Relaxed surfaces of CrMoO4 (P-421m)

Miller indices refer to the conventional cell with roughly a = 4.5 Å, c = 6.2 Å. A slab's termination, or an adsorbate's site, needn't be the most stable one. Unless it was free, the lattice is the bulk crystal's, which may come from another functional.

A (110) slab with OH added as an adsorbate (6 Cr, 1 H, 6 Mo and 25 O atoms, net moment 23 μB), relaxed in r2SCAN+U with the first 12 atoms held:
38
Lattice="6.1593 0 0 0 6.4299 0 0 0 23.5957" pbc="T T F"
O 0.773 4.834 5.988
O 3.721 4.835 6.191
Mo 2.156 4.87 7.065
O 2.224 0.344 7.249
O 5.368 0.395 7.182
O 2.29 2.831 7.161
O 5.443 2.887 7.2
Cr 5.359 4.828 7.34
Cr 0.727 1.64 7.42
Mo 3.878 1.63 7.434
O 0.872 4.788 8.542
O 3.825 4.814 8.65
O 0.756 1.601 9.304
O 3.865 1.557 9.311
O 2.383 3.484 10.539
O 5.47 3.551 10.549
Cr 0.854 4.791 10.534
Mo 4.014 4.799 10.534
O 5.48 6.049 10.544
O 2.353 6.108 10.545
Mo 2.248 1.574 10.567
Cr 5.392 1.589 10.57
O 0.753 1.612 11.779
O 3.841 1.572 11.887
O 3.821 4.812 12.431
O 0.866 4.796 12.514
Cr 0.775 1.612 13.624
Cr 5.369 4.84 13.699
O 2.261 0.345 13.762
O 5.441 0.372 13.752
Mo 3.931 1.626 13.839
O 2.289 2.865 13.81
O 5.415 2.862 13.827
Mo 2.174 4.836 13.97
O 3.73 4.862 14.875
O 0.784 4.831 15.044
O 3.783 1.38 15.695
H 3.636 0.522 16.111

A (110) slab with OH added as an adsorbate (6 Cr, 1 H, 6 Mo and 25 O atoms, net moment 23 μB), relaxed in r2SCAN+U with the first 12 atoms held:
38
Lattice="6.1593 0 0 0 6.4299 0 0 0 23.5957" pbc="T T F"
O 0.773 4.834 5.988
O 3.721 4.835 6.191
Mo 2.156 4.87 7.065
O 2.224 0.344 7.249
O 5.368 0.395 7.182
O 2.29 2.831 7.161
O 5.443 2.887 7.2
Cr 5.359 4.828 7.34
Cr 0.727 1.64 7.42
Mo 3.878 1.63 7.434
O 0.872 4.788 8.542
O 3.825 4.814 8.65
O 0.758 1.595 9.305
O 3.867 1.57 9.31
O 2.377 3.487 10.538
O 5.472 3.556 10.548
Cr 0.856 4.796 10.532
Mo 4.016 4.808 10.533
O 2.361 6.112 10.543
O 5.481 6.053 10.544
Mo 2.249 1.582 10.566
Cr 5.394 1.596 10.571
O 0.755 1.614 11.779
O 3.843 1.58 11.885
O 3.822 4.815 12.43
O 0.868 4.791 12.513
Cr 0.774 1.624 13.625
O 2.25 0.35 13.743
Cr 5.367 4.848 13.698
O 5.441 0.382 13.755
Mo 3.929 1.641 13.838
O 2.299 2.872 13.828
O 5.414 2.873 13.824
Mo 2.171 4.858 13.97
O 3.73 4.883 14.874
O 0.781 4.849 15.045
O 3.773 1.353 15.686
H 3.745 0.468 16.072

A (110) slab with O added as an adsorbate (6 Cr, 6 Mo and 25 O atoms, net moment 22 μB), relaxed in r2SCAN+U with the first 12 atoms held:
37
Lattice="6.1593 0 0 0 6.4299 0 0 0 23.5957" pbc="T T F"
O 0.773 4.834 5.988
O 3.721 4.835 6.191
Mo 2.156 4.87 7.065
O 2.224 0.344 7.249
O 5.368 0.395 7.182
O 2.29 2.831 7.161
O 5.443 2.887 7.2
Cr 5.359 4.828 7.34
Cr 0.727 1.64 7.42
Mo 3.878 1.63 7.434
O 0.872 4.788 8.542
O 3.825 4.814 8.65
O 3.878 1.55 9.3
O 0.769 1.602 9.303
O 2.403 3.539 10.519
O 5.365 3.547 10.522
Cr 0.861 4.79 10.528
O 2.373 6.043 10.524
O 5.377 6.061 10.531
Mo 2.32 1.582 10.614
Cr 5.394 1.594 10.573
Mo 4.008 4.814 10.551
O 0.768 1.586 11.764
O 3.837 1.575 11.785
O 3.827 4.8 12.394
O 0.828 4.794 12.498
Cr 0.702 1.572 13.61
Cr 5.346 4.791 13.731
O 2.232 0.307 13.793
O 5.387 0.329 13.801
O 2.233 2.841 13.773
O 5.382 2.819 13.816
Mo 2.126 4.785 13.998
Mo 3.857 1.573 14.151
O 3.685 4.783 14.854
O 0.738 4.781 15.064
O 3.76 1.566 15.811

A (110) slab with O added as an adsorbate (6 Cr, 6 Mo and 25 O atoms, net moment 22 μB), relaxed in r2SCAN+U with the first 12 atoms held:
37
Lattice="6.1593 0 0 0 6.4299 0 0 0 23.5957" pbc="T T F"
O 0.773 4.834 5.988
O 3.721 4.835 6.191
Mo 2.156 4.87 7.065
O 2.224 0.344 7.249
O 5.368 0.395 7.182
O 2.29 2.831 7.161
O 5.443 2.887 7.2
Cr 5.359 4.828 7.34
Cr 0.727 1.64 7.42
Mo 3.878 1.63 7.434
O 0.872 4.788 8.542
O 3.825 4.814 8.65
O 0.773 1.605 9.307
O 3.874 1.566 9.309
O 2.362 3.504 10.543
Cr 0.843 4.8 10.523
Mo 3.993 4.809 10.519
O 2.34 6.099 10.541
Mo 2.303 1.582 10.596
Cr 5.395 1.601 10.579
O 5.458 3.563 10.562
O 5.464 6.053 10.558
O 0.77 1.595 11.794
O 3.84 1.577 11.848
O 0.87 4.81 12.52
O 3.808 4.809 12.458
Cr 0.785 1.595 13.616
Cr 5.374 4.788 13.691
O 5.384 0.33 13.822
O 2.315 0.373 13.816
O 2.297 2.826 13.809
O 5.338 2.835 13.805
Mo 3.96 1.539 14.023
Mo 2.216 4.775 13.957
O 3.748 4.808 14.88
O 0.803 4.801 15.009
O 3.787 1.596 15.693

A (110) slab with O added as an adsorbate (6 Cr, 6 Mo and 25 O atoms, net moment 22 μB), relaxed in r2SCAN+U with the first 12 atoms held:
37
Lattice="6.1593 0 0 0 6.4299 0 0 0 23.5957" pbc="T T F"
O 0.773 4.834 5.988
O 3.721 4.835 6.191
Mo 2.156 4.87 7.065
O 2.224 0.344 7.249
O 5.368 0.395 7.182
O 2.29 2.831 7.161
O 5.443 2.887 7.2
Cr 5.359 4.828 7.34
Cr 0.727 1.64 7.42
Mo 3.878 1.63 7.434
O 0.872 4.788 8.542
O 3.825 4.814 8.65
O 0.891 1.6 9.297
O 3.839 1.58 9.293
Cr 5.427 1.602 10.5
O 5.473 3.554 10.53
Cr 0.843 4.803 10.52
Mo 4.005 4.813 10.545
O 5.477 6.066 10.518
O 2.341 3.493 10.56
O 2.337 6.113 10.562
Mo 2.286 1.59 10.73
O 3.804 1.586 11.697
O 0.776 1.586 11.807
O 3.797 4.809 12.413
O 0.836 4.807 12.53
Cr 0.654 1.589 13.686
Cr 5.3 4.805 13.734
O 5.326 2.825 13.85
O 2.218 0.351 13.859
O 5.327 0.354 13.857
O 2.22 2.83 13.855
Mo 2.099 4.805 14.005
Mo 3.817 1.59 14.312
O 3.667 4.803 14.866
O 0.719 4.804 15.079
O 3.787 1.594 15.969

A (110) slab with O added as an adsorbate (6 Cr, 6 Mo and 25 O atoms, net moment 22 μB), relaxed in r2SCAN+U with the first 12 atoms held:
37
Lattice="6.1593 0 0 0 6.4299 0 0 0 23.5957" pbc="T T F"
O 0.773 4.834 5.988
O 3.721 4.835 6.191
Mo 2.156 4.87 7.065
O 2.224 0.344 7.249
O 5.368 0.395 7.182
O 2.29 2.831 7.161
O 5.443 2.887 7.2
Cr 5.359 4.828 7.34
Cr 0.727 1.64 7.42
Mo 3.878 1.63 7.434
O 0.872 4.788 8.542
O 3.825 4.814 8.65
O 3.868 1.606 9.239
O 0.808 1.607 9.281
Cr 5.419 1.602 10.536
O 2.351 3.502 10.528
O 5.472 3.563 10.533
Cr 0.847 4.81 10.526
O 2.348 6.121 10.523
O 5.476 6.065 10.518
Mo 4.006 4.816 10.571
Mo 2.293 1.598 10.701
O 3.825 1.587 11.738
O 0.761 1.597 11.79
O 3.804 4.82 12.415
O 0.844 4.818 12.521
Cr 0.674 1.602 13.656
Cr 5.323 4.817 13.737
O 2.225 0.353 13.835
O 5.354 0.359 13.839
O 5.352 2.844 13.836
O 2.228 2.85 13.83
Mo 2.112 4.817 14.008
Mo 3.834 1.602 14.248
O 3.679 4.816 14.866
O 0.726 4.814 15.078
O 3.786 1.6 15.906

A (110) slab with O2H added as an adsorbate (6 Cr, 1 H, 6 Mo and 26 O atoms, net moment 23 μB), relaxed in r2SCAN+U with the first 12 atoms held:
39
Lattice="6.1593 0 0 0 6.4299 0 0 0 23.5957" pbc="T T F"
O 0.773 4.834 5.988
O 3.721 4.835 6.191
Mo 2.156 4.87 7.065
O 2.224 0.344 7.249
O 5.368 0.395 7.182
O 2.29 2.831 7.161
O 5.443 2.887 7.2
Cr 5.359 4.828 7.34
Cr 0.727 1.64 7.42
Mo 3.878 1.63 7.434
O 0.872 4.788 8.542
O 3.825 4.814 8.65
O 0.747 1.618 9.306
O 3.879 1.578 9.307
O 2.385 3.497 10.532
Cr 0.867 4.813 10.531
Mo 4.019 4.815 10.526
O 2.362 6.126 10.509
O 5.483 6.063 10.549
Mo 2.234 1.591 10.558
Cr 5.405 1.607 10.585
O 5.479 3.572 10.574
O 0.789 1.584 11.808
O 3.842 1.579 11.849
O 3.762 4.855 12.423
O 0.914 4.851 12.512
O 5.372 2.888 13.569
O 5.38 0.356 13.679
Cr 0.682 1.624 13.713
Cr 5.355 4.838 13.652
Mo 3.876 1.615 13.767
O 2.263 2.848 13.88
O 2.266 0.383 13.959
Mo 2.177 4.832 13.989
O 3.75 4.797 14.85
O 0.746 4.769 15.029
O 4.443 1.762 15.655
O 5.87 1.814 15.822
H 5.983 2.735 16.114

A (110) slab with O2H added as an adsorbate (6 Cr, 1 H, 6 Mo and 26 O atoms, net moment 23 μB), relaxed in r2SCAN+U with the first 12 atoms held:
39
Lattice="6.1593 0 0 0 6.4299 0 0 0 23.5957" pbc="T T F"
O 0.773 4.834 5.988
O 3.721 4.835 6.191
Mo 2.156 4.87 7.065
O 2.224 0.344 7.249
O 5.368 0.395 7.182
O 2.29 2.831 7.161
O 5.443 2.887 7.2
Cr 5.359 4.828 7.34
Cr 0.727 1.64 7.42
Mo 3.878 1.63 7.434
O 0.872 4.788 8.542
O 3.825 4.814 8.65
O 0.77 1.601 9.31
O 3.854 1.556 9.311
O 5.465 3.546 10.538
Cr 0.841 4.788 10.53
Mo 4.007 4.793 10.522
O 5.475 6.043 10.53
Mo 2.249 1.569 10.597
Cr 5.401 1.581 10.563
O 2.378 3.486 10.557
O 2.348 6.101 10.555
O 0.733 1.602 11.815
O 3.874 1.568 11.85
O 3.857 4.805 12.438
O 0.823 4.806 12.514
O 2.335 0.325 13.608
Cr 0.816 1.558 13.692
O 2.298 2.886 13.705
Cr 5.364 4.873 13.721
Mo 3.907 1.705 13.814
O 5.414 0.371 13.911
O 5.345 2.85 13.945
Mo 2.192 4.846 13.932
O 3.717 4.84 14.867
O 0.821 4.871 15.037
O 3.278 1.395 15.673
O 1.843 1.563 15.846
H 1.65 0.761 16.356

A (110) slab with O2H added as an adsorbate (6 Cr, 1 H, 6 Mo and 26 O atoms, net moment 23 μB), relaxed in r2SCAN+U with the first 12 atoms held:
39
Lattice="6.1593 0 0 0 6.4299 0 0 0 23.5957" pbc="T T F"
O 0.773 4.834 5.988
O 3.721 4.835 6.191
Mo 2.156 4.87 7.065
O 2.224 0.344 7.249
O 5.368 0.395 7.182
O 2.29 2.831 7.161
O 5.443 2.887 7.2
Cr 5.359 4.828 7.34
Cr 0.727 1.64 7.42
Mo 3.878 1.63 7.434
O 0.872 4.788 8.542
O 3.825 4.814 8.65
O 0.761 1.597 9.306
O 3.868 1.562 9.313
O 2.376 3.483 10.531
O 5.474 3.557 10.543
Cr 0.855 4.795 10.527
Mo 4.014 4.802 10.53
O 2.359 6.108 10.543
Mo 2.254 1.577 10.573
Cr 5.392 1.602 10.578
O 5.474 6.053 10.554
O 0.754 1.578 11.773
O 3.849 1.591 11.907
O 3.796 4.786 12.427
O 0.866 4.778 12.502
Cr 0.731 1.578 13.611
O 2.242 0.309 13.747
O 5.417 2.829 13.687
Cr 5.356 4.77 13.681
O 5.395 0.323 13.823
O 2.246 2.806 13.842
Mo 3.887 1.548 13.872
Mo 2.161 4.78 13.955
O 3.722 4.796 14.86
O 0.765 4.793 15.03
O 4.263 2.082 15.716
O 3.534 0.874 15.988
H 4.221 0.194 16.141

A (110) slab with O2H added as an adsorbate (6 Cr, 1 H, 6 Mo and 26 O atoms, net moment 23 μB), relaxed in r2SCAN+U with the first 12 atoms held:
39
Lattice="6.1593 0 0 0 6.4299 0 0 0 23.5957" pbc="T T F"
O 0.773 4.834 5.988
O 3.721 4.835 6.191
Mo 2.156 4.87 7.065
O 2.224 0.344 7.249
O 5.368 0.395 7.182
O 2.29 2.831 7.161
O 5.443 2.887 7.2
Cr 5.359 4.828 7.34
Cr 0.727 1.64 7.42
Mo 3.878 1.63 7.434
O 0.872 4.788 8.542
O 3.825 4.814 8.65
O 0.757 1.593 9.307
O 3.85 1.575 9.31
O 5.481 3.557 10.524
Cr 0.853 4.801 10.539
Mo 4.024 4.809 10.531
O 5.482 6.058 10.525
Mo 2.216 1.586 10.578
Cr 5.397 1.602 10.56
O 2.382 3.481 10.556
O 2.377 6.118 10.564
O 0.723 1.592 11.803
O 3.878 1.593 11.878
O 3.887 4.796 12.425
O 0.835 4.791 12.509
O 2.321 0.29 13.605
Cr 0.849 1.586 13.699
O 2.321 2.88 13.653
Cr 5.392 4.805 13.736
Mo 3.956 1.59 13.767
O 5.442 0.355 13.89
O 5.443 2.825 13.899
Mo 2.205 4.804 13.935
O 3.734 4.817 14.865
O 0.841 4.844 15.05
O 3.269 1.528 15.617
O 1.842 1.554 15.792
H 1.703 0.712 16.259

A (110) slab with OH added as an adsorbate (6 Cr, 1 H, 6 Mo and 25 O atoms, net moment 23 μB), relaxed in r2SCAN+U with the first 12 atoms held:
38
Lattice="6.1593 0 0 0 6.4299 0 0 0 23.5957" pbc="T T F"
O 0.773 4.834 5.988
O 3.721 4.835 6.191
Mo 2.156 4.87 7.065
O 2.224 0.344 7.249
O 5.368 0.395 7.182
O 2.29 2.831 7.161
O 5.443 2.887 7.2
Cr 5.359 4.828 7.34
Cr 0.727 1.64 7.42
Mo 3.878 1.63 7.434
O 0.872 4.788 8.542
O 3.825 4.814 8.65
O 0.734 1.6 9.289
O 3.849 1.562 9.299
Mo 2.167 1.58 10.55
Cr 5.416 1.595 10.534
Mo 4.016 4.803 10.544
O 5.482 6.052 10.539
O 2.386 3.481 10.558
O 5.478 3.557 10.554
Cr 0.856 4.797 10.566
O 2.364 6.118 10.566
O 0.736 1.582 11.806
O 3.885 1.585 11.785
O 3.834 4.809 12.447
O 0.865 4.804 12.572
Mo 3.869 1.577 13.575
O 2.327 2.832 13.828
Cr 5.329 4.803 13.782
O 2.341 0.339 13.867
O 5.316 0.342 13.857
Cr 0.727 1.579 13.91
O 5.313 2.816 13.891
Mo 2.166 4.79 14.043
O 3.719 4.783 14.929
O 0.781 4.77 15.103
O 0.866 1.57 15.735
H 0.195 2.094 16.186

A (110) slab with OH added as an adsorbate (6 Cr, 1 H, 6 Mo and 25 O atoms, net moment 23 μB), relaxed in r2SCAN+U with the first 12 atoms held:
38
Lattice="6.1593 0 0 0 6.4299 0 0 0 23.5957" pbc="T T F"
O 0.773 4.834 5.988
O 3.721 4.835 6.191
Mo 2.156 4.87 7.065
O 2.224 0.344 7.249
O 5.368 0.395 7.182
O 2.29 2.831 7.161
O 5.443 2.887 7.2
Cr 5.359 4.828 7.34
Cr 0.727 1.64 7.42
Mo 3.878 1.63 7.434
O 0.872 4.788 8.542
O 3.825 4.814 8.65
O 0.736 1.592 9.289
O 3.851 1.572 9.298
Mo 2.169 1.584 10.549
Cr 5.418 1.598 10.536
O 5.482 3.557 10.548
Mo 4.018 4.806 10.543
O 5.482 6.052 10.542
O 2.379 3.478 10.557
Cr 0.858 4.801 10.565
O 2.376 6.117 10.564
O 0.739 1.579 11.805
O 3.887 1.588 11.787
O 3.835 4.8 12.444
O 0.867 4.802 12.567
Mo 3.869 1.573 13.576
O 5.317 0.337 13.847
O 2.334 2.832 13.834
Cr 5.328 4.796 13.778
O 2.335 0.338 13.864
Cr 0.728 1.578 13.912
O 5.313 2.814 13.89
Mo 2.166 4.789 14.039
O 3.721 4.794 14.924
O 0.779 4.777 15.097
O 0.864 1.565 15.741
H 0.278 2.181 16.193

A (110) slab with O added as an adsorbate (6 Cr, 6 Mo and 25 O atoms, net moment 22 μB), relaxed in r2SCAN+U with the first 12 atoms held:
37
Lattice="6.1593 0 0 0 6.4299 0 0 0 23.5957" pbc="T T F"
O 0.773 4.834 5.988
O 3.721 4.835 6.191
Mo 2.156 4.87 7.065
O 2.224 0.344 7.249
O 5.368 0.395 7.182
O 2.29 2.831 7.161
O 5.443 2.887 7.2
Cr 5.359 4.828 7.34
Cr 0.727 1.64 7.42
Mo 3.878 1.63 7.434
O 0.872 4.788 8.542
O 3.825 4.814 8.65
O 0.74 1.595 9.299
O 3.861 1.582 9.296
Cr 0.857 4.807 10.539
Mo 4.013 4.817 10.523
O 2.372 6.115 10.541
O 5.477 6.06 10.548
Mo 2.179 1.588 10.578
Cr 5.417 1.615 10.564
O 2.378 3.49 10.551
O 5.477 3.57 10.556
O 0.76 1.585 11.827
O 3.86 1.578 11.79
O 0.883 4.811 12.531
O 3.823 4.824 12.451
Mo 3.862 1.636 13.631
Cr 5.389 4.836 13.722
O 2.214 0.373 13.825
O 5.477 2.87 13.798
O 5.367 0.411 13.881
O 2.275 2.833 13.892
Mo 2.185 4.887 13.985
Cr 0.705 1.654 14.097
O 3.745 4.829 14.872
O 0.795 4.835 15.054
O 0.774 1.59 15.654

A (110) slab (6 Cr, 6 Mo and 24 O atoms, net moment 24 μB), relaxed in r2SCAN+U with the first 12 atoms held:
36
Lattice="6.1593 0 0 0 6.4299 0 0 0 23.5957" pbc="T T F"
O 0.773 4.834 5.988
O 3.721 4.835 6.191
Mo 2.156 4.87 7.065
O 2.224 0.344 7.249
O 5.368 0.395 7.182
O 2.29 2.831 7.161
O 5.443 2.887 7.2
Cr 5.359 4.828 7.34
Cr 0.727 1.64 7.42
Mo 3.878 1.63 7.434
O 0.872 4.788 8.542
O 3.825 4.814 8.65
O 0.754 1.591 9.296
O 3.862 1.572 9.302
Mo 2.231 1.585 10.548
Cr 5.409 1.611 10.548
O 2.37 3.486 10.548
O 5.476 3.562 10.548
Cr 0.854 4.801 10.549
Mo 4.012 4.814 10.548
O 2.361 6.109 10.549
O 5.479 6.059 10.549
O 0.754 1.592 11.8
O 3.862 1.573 11.794
O 3.825 4.812 12.446
O 0.872 4.787 12.554
Cr 0.727 1.64 13.677
Mo 3.878 1.628 13.662
O 2.224 0.344 13.847
Cr 5.359 4.827 13.756
O 5.368 0.395 13.915
O 2.29 2.831 13.935
O 5.443 2.886 13.897
Mo 2.156 4.87 14.03
O 3.721 4.835 14.906
O 0.773 4.834 15.107

A (110) slab with O2H added as an adsorbate (6 Cr, 1 H, 6 Mo and 26 O atoms, net moment 23 μB), relaxed in r2SCAN+U with the first 12 atoms held:
39
Lattice="6.1593 0 0 0 6.4299 0 0 0 23.5957" pbc="T T F"
O 0.773 4.834 5.988
O 3.721 4.835 6.191
Mo 2.156 4.87 7.065
O 2.224 0.344 7.249
O 5.368 0.395 7.182
O 2.29 2.831 7.161
O 5.443 2.887 7.2
Cr 5.359 4.828 7.34
Cr 0.727 1.64 7.42
Mo 3.878 1.63 7.434
O 0.872 4.788 8.542
O 3.825 4.814 8.65
O 0.749 1.602 9.3
O 3.841 1.568 9.306
Cr 5.405 1.596 10.544
O 5.48 3.558 10.534
Cr 0.848 4.803 10.549
Mo 4.02 4.804 10.537
O 5.48 6.056 10.516
Mo 2.183 1.584 10.573
O 2.388 3.482 10.567
O 2.371 6.124 10.574
O 0.712 1.576 11.805
O 3.91 1.591 11.85
O 3.877 4.806 12.433
O 0.814 4.822 12.529
O 2.309 2.873 13.6
O 2.351 0.292 13.673
Mo 3.911 1.57 13.678
Cr 0.831 1.576 13.817
Cr 5.348 4.794 13.773
O 5.374 0.342 13.924
O 5.381 2.806 13.932
Mo 2.168 4.778 13.956
O 3.701 4.754 14.898
O 0.812 4.769 15.058
O 1.433 1.623 15.681
O 2.902 1.608 15.734
H 3.064 2.396 16.276

A (110) slab with O2H added as an adsorbate (6 Cr, 1 H, 6 Mo and 26 O atoms, net moment 23 μB), relaxed in r2SCAN+U with the first 12 atoms held:
39
Lattice="6.1593 0 0 0 6.4299 0 0 0 23.5957" pbc="T T F"
O 0.773 4.834 5.988
O 3.721 4.835 6.191
Mo 2.156 4.87 7.065
O 2.224 0.344 7.249
O 5.368 0.395 7.182
O 2.29 2.831 7.161
O 5.443 2.887 7.2
Cr 5.359 4.828 7.34
Cr 0.727 1.64 7.42
Mo 3.878 1.63 7.434
O 0.872 4.788 8.542
O 3.825 4.814 8.65
O 0.752 1.596 9.3
O 3.844 1.579 9.305
Cr 5.409 1.601 10.544
O 5.483 3.56 10.53
Cr 0.851 4.807 10.548
Mo 4.023 4.811 10.536
O 5.482 6.058 10.516
Mo 2.187 1.59 10.572
O 2.383 3.482 10.568
O 2.381 6.124 10.572
O 0.716 1.575 11.805
O 3.912 1.59 11.847
O 3.881 4.81 12.432
O 0.82 4.819 12.526
O 2.321 2.879 13.603
O 2.345 0.296 13.665
Mo 3.916 1.573 13.676
Cr 0.836 1.586 13.818
Cr 5.353 4.795 13.772
O 5.379 0.346 13.929
O 5.382 2.81 13.925
Mo 2.172 4.789 13.953
O 3.703 4.761 14.897
O 0.815 4.785 15.056
O 1.443 1.626 15.68
O 2.912 1.625 15.729
H 3.072 2.453 16.21

A (110) slab (6 Cr, 6 Mo and 24 O atoms, net moment 24 μB), relaxed in r2SCAN+U with the first 12 atoms held:
36
Lattice="6.1593 0 0 0 6.4299 0 0 0 23.5957" pbc="T T F"
O 0.773 4.834 5.988
O 3.721 4.835 6.191
Mo 2.156 4.87 7.065
O 2.224 0.344 7.249
O 5.368 0.395 7.182
O 2.29 2.831 7.161
O 5.443 2.887 7.2
Cr 5.359 4.828 7.34
Cr 0.727 1.64 7.42
Mo 3.878 1.63 7.434
O 0.872 4.788 8.542
O 3.825 4.814 8.65
O 0.753 1.596 9.296
O 3.86 1.573 9.303
Mo 2.231 1.588 10.55
Cr 5.409 1.588 10.548
O 2.365 3.492 10.543
Cr 0.854 4.803 10.549
Mo 4.012 4.804 10.548
O 5.477 6.052 10.541
O 5.477 3.554 10.555
O 2.366 6.114 10.555
O 0.753 1.577 11.801
O 3.86 1.603 11.795
O 3.827 4.797 12.446
O 0.872 4.818 12.554
Cr 0.728 1.531 13.677
Mo 3.88 1.544 13.664
O 2.225 2.829 13.842
Cr 5.363 4.776 13.756
O 2.292 0.342 13.937
O 5.444 0.286 13.903
O 5.37 2.778 13.913
Mo 2.159 4.733 14.031
O 3.723 4.765 14.905
O 0.774 4.767 15.108
